Relaxed structures: P-4m2 AlGaAs2(001) [zincblende (100)] on Pm-3m TlCl(110)

4 cells of AlGaAs2(001) on 3 of TlCl(110), with [1-10] along [1-10]; the film is strained by +0.8% and −5.0% in the plane and +2.1% along its normal. The learned potential PET-MAD placed the film on the substrate, for up to three pairs of terminations. DFT then relaxed up to 6 Å on each side of the interface, with the rest of the substrate held and the rest of the film rigid, and the same atoms of each slab alone.

The interface (16 Al, 32 As, 21 Cl, 16 Ga and 21 Tl atoms), relaxed in r2SCAN+rVV10:
106
Lattice="0 5.3686 0 -11.3886 0 0 0 0 53.76" pbc="T T F"
Tl -7.603 5.367 6.99
Tl -3.807 5.367 6.99
Tl -0.011 5.367 6.99
Cl -9.5 2.689 7.058
Cl -5.704 2.689 7.058
Cl -1.908 2.689 7.058
Cl -9.493 0 9.618
Cl -5.697 0 9.618
Cl -1.9 0 9.618
Tl -11.385 2.684 9.673
Tl -7.589 2.684 9.673
Tl -3.793 2.684 9.673
Tl -7.592 0 12.424
Tl -3.796 0 12.424
Tl 0 0 12.424
Cl -9.491 2.684 12.424
Cl -5.694 2.684 12.424
Cl -1.898 2.684 12.424
Cl -9.491 0 15.108
Cl -5.694 0 15.108
Cl -1.898 0 15.108
Tl -7.592 2.684 15.108
Tl -3.796 2.684 15.108
Tl 0 2.684 15.108
Tl -7.592 0 17.793
Tl -3.796 0 17.793
Tl 0 0 17.793
Cl -9.491 2.684 17.793
Cl -5.694 2.684 17.793
Cl -1.898 2.684 17.793
Cl -5.695 0.004 20.415
Tl -7.591 2.682 20.435
Tl -3.802 2.696 20.429
Cl -1.896 0.027 20.521
Tl -0.001 2.688 20.505
Cl -9.488 5.347 20.53
Cl -5.692 2.693 22.963
Tl -3.933 0.063 23.152
Tl -7.439 5.327 23.168
Cl -2.031 2.938 23.345
Cl -9.35 2.439 23.36
Tl -11.379 0.01 23.67
Ga -8.637 2.652 25.631
Ga -2.706 2.765 25.63
As -6.939 1.158 26.21
As -4.393 4.271 26.21
As -1.21 1.133 26.345
As -10.119 4.298 26.342
Al -5.668 2.716 27.689
Al -8.493 0.065 27.802
Al -11.36 2.717 27.798
Al -2.838 5.367 27.801
As -9.922 1.396 29.248
As -4.258 1.394 29.199
As -7.074 4.039 29.201
As -1.409 4.038 29.248
Ga -5.665 0.032 30.65
Ga -11.36 0.032 30.664
Ga -8.499 2.731 30.675
Ga -2.833 2.701 30.675
As -7.09 1.374 32.111
As -1.395 1.374 32.111
As -9.937 4.058 32.111
As -4.243 4.058 32.111
Al -8.515 0.032 33.559
Al -2.821 0.032 33.559
Al -11.362 2.717 33.559
Al -5.668 2.717 33.559
As -9.938 1.375 35.007
As -4.244 1.375 35.007
As -7.091 4.059 35.007
As -1.396 4.059 35.007
Ga -11.361 0.031 36.456
Ga -5.666 0.031 36.456
Ga -8.513 2.716 36.456
Ga -2.819 2.716 36.456
As -7.09 1.374 37.905
As -1.395 1.374 37.905
As -9.937 4.058 37.905
As -4.243 4.058 37.905
Al -8.515 0.032 39.353
Al -2.821 0.032 39.353
Al -11.362 2.717 39.353
Al -5.668 2.717 39.353
As -9.938 1.375 40.801
As -4.244 1.375 40.801
As -7.091 4.059 40.801
As -1.396 4.059 40.801
Ga -11.361 0.031 42.249
Ga -5.666 0.031 42.249
Ga -8.513 2.716 42.249
Ga -2.819 2.716 42.249
As -7.087 1.364 43.688
As -1.392 1.364 43.688
As -9.938 4.069 43.688
As -4.244 4.069 43.688
Al -11.363 2.718 45.146
Al -5.669 2.718 45.146
Al -8.514 0.033 45.166
Al -2.819 0.033 45.166
Ga -11.361 0.031 46.737
Ga -5.666 0.031 46.737
As -9.721 1.613 46.677
As -4.027 1.613 46.677
As -7.308 3.82 46.675
As -1.614 3.82 46.675

The strained slab of P-4m2 AlGaAs2(001) [zincblende (100)] alone (16 Al, 32 As and 16 Ga atoms), relaxed in r2SCAN+rVV10:
64
Lattice="0 5.3686 0 -11.3886 0 0 0 0 33.6" pbc="T T F"
Ga -8.513 2.719 6.451
Ga -2.82 2.718 6.451
As -6.877 1.144 6.573
As -1.183 1.143 6.573
As -10.148 4.295 6.574
As -4.454 4.295 6.573
Al -8.512 0.035 8.121
Al -2.818 0.035 8.121
Al -11.36 2.719 8.097
Al -5.665 2.72 8.098
As -9.934 1.388 9.569
As -4.24 1.388 9.569
As -7.089 4.052 9.569
As -1.394 4.052 9.569
Ga -11.358 0.035 11.007
Ga -5.664 0.036 11.007
Ga -8.511 2.72 11.017
Ga -2.817 2.72 11.017
As -7.087 1.378 12.456
As -1.393 1.378 12.456
As -9.934 4.062 12.456
As -4.24 4.062 12.456
Al -8.513 0.037 13.903
Al -2.818 0.037 13.903
Al -11.36 2.721 13.903
Al -5.665 2.721 13.903
As -9.935 1.379 15.351
As -4.241 1.379 15.351
As -7.088 4.064 15.351
As -1.394 4.064 15.351
Ga -11.358 0.035 16.8
Ga -5.664 0.035 16.8
Ga -8.511 2.72 16.8
Ga -2.817 2.72 16.8
As -7.087 1.378 18.25
As -1.393 1.378 18.25
As -9.934 4.062 18.25
As -4.24 4.062 18.25
Al -8.513 0.037 19.697
Al -2.818 0.037 19.697
Al -11.36 2.721 19.697
Al -5.665 2.721 19.697
As -9.935 1.379 21.145
As -4.241 1.379 21.145
As -7.088 4.064 21.145
As -1.394 4.064 21.145
Ga -11.358 0.035 22.594
Ga -5.664 0.035 22.594
Ga -8.511 2.72 22.594
Ga -2.817 2.72 22.594
As -7.084 1.368 24.033
As -1.39 1.368 24.033
As -9.935 4.073 24.032
As -4.241 4.073 24.032
Al -8.511 0.037 25.511
Al -2.817 0.037 25.511
Al -11.36 2.723 25.491
Al -5.666 2.723 25.491
As -9.718 1.617 27.021
As -4.024 1.617 27.021
As -7.306 3.825 27.019
As -1.611 3.825 27.019
Ga -11.358 0.035 27.081
Ga -5.664 0.035 27.081
